Relaxed crystal structures

ZnFeVO5 (C2/c), relaxed in r2SCAN+U:
{"group": "C2/c", "cell": {"a": 7.87, "b": 7.837, "c": 7.31, "beta": 120.51}, "sites": [["Fe", "4a", 0, 0, 0], ["Zn", "4d", 0.25, 0.25, 0.5], ["V", "4e", 0, 0.6185, 0.25], ["O", "4e", 0, 0.0982, 0.25], ["O", "8f", 0.0316, 0.7482, 0.0824], ["O", "8f", 0.797, 0.4899, 0.1258]]}

Zn2FeV3O11 (P-1), relaxed in r2SCAN+U:
{"group": "P-1", "cell": {"a": 6.411, "b": 6.784, "c": 10.138, "alpha": 96.76, "beta": 103.32, "gamma": 101.26}, "sites": [["Zn", "2i", 0.2002, 0.176, 0.0168], ["Zn", "2i", 0.2579, 0.5068, 0.2738], ["Fe", "2i", 0.3277, 0.123, 0.662], ["V", "2i", 0.1749, 0.9937, 0.3028], ["V", "2i", 0.1922, 0.575, 0.6245], ["V", "2i", 0.2417, 0.6745, 0.9705], ["O", "2i", 0.1055, 0.121, 0.7612], ["O", "2i", 0.1165, 0.5718, 0.796], ["O", "2i", 0.1241, 0.8679, 0.0239], ["O", "2i", 0.124, 0.5145, 0.4339], ["O", "2i", 0.207, 0.08, 0.4701], ["O", "2i", 0.222, 0.4856, 0.0686], ["O", "2i", 0.2408, 0.202, 0.2328], ["O", "2i", 0.3086, 0.8213, 0.6508], ["O", "2i", 0.3536, 0.826, 0.2947], ["O", "2i", 0.3877, 0.4322, 0.6627], ["O", "2i", 0.4954, 0.2172, 0.0037]]}

Fe2V2O7 (C2/c), relaxed in r2SCAN+U:
{"group": "C2/c", "cell": {"a": 7.554, "b": 8.399, "c": 10.25, "beta": 113.01}, "sites": [["Fe", "8f", 0.3144, 0.0706, 0.5179], ["V", "8f", 0.2409, 0.758, 0.2931], ["O", "4e", 0, 0.1801, 0.75], ["O", "8f", 0.2211, 0.9128, 0.6164], ["O", "8f", 0.3911, 0.9009, 0.3959], ["O", "8f", 0.2258, 0.7665, 0.8622]]}

Fe2VO5 (Cc), relaxed in HSE06:
{"group": "Cc", "cell": {"a": 10.016, "b": 5.035, "c": 6.953, "beta": 110.82}, "sites": [["Fe", "4a", 0.134, 0.4929, 0.229], ["V", "4a", 0.8656, 0.5086, 0.7755], ["Fe", "4a", -0.0071, 0.0096, 0.0008], ["O", "4a", -0.0031, 0.2008, 0.2581], ["O", "4a", 0.915, 0.6565, 0.0557], ["O", "4a", 0.0782, 0.3444, 0.9453], ["O", "4a", 0.8114, 0.1686, 0.8458], ["O", "4a", 0.2, 0.8555, 0.1677]]}

Fe2V2O7 (Fdd2), relaxed in r2SCAN+U:
{"group": "Fdd2", "cell": {"a": 20.173, "b": 8.425, "c": 6.779}, "sites": [["Fe", "16b", 0.1609, 0.395, 0.748], ["V", "16b", 0.1959, 0.4024, 0.2395], ["O", "16b", 0.2449, 0.5579, 0.2841], ["O", "16b", 0.143, 0.4475, 0.0488], ["O", "16b", 0.1551, 0.3394, 0.4481], ["O", "8a", 0.25, 0.25, 0.1612]]}
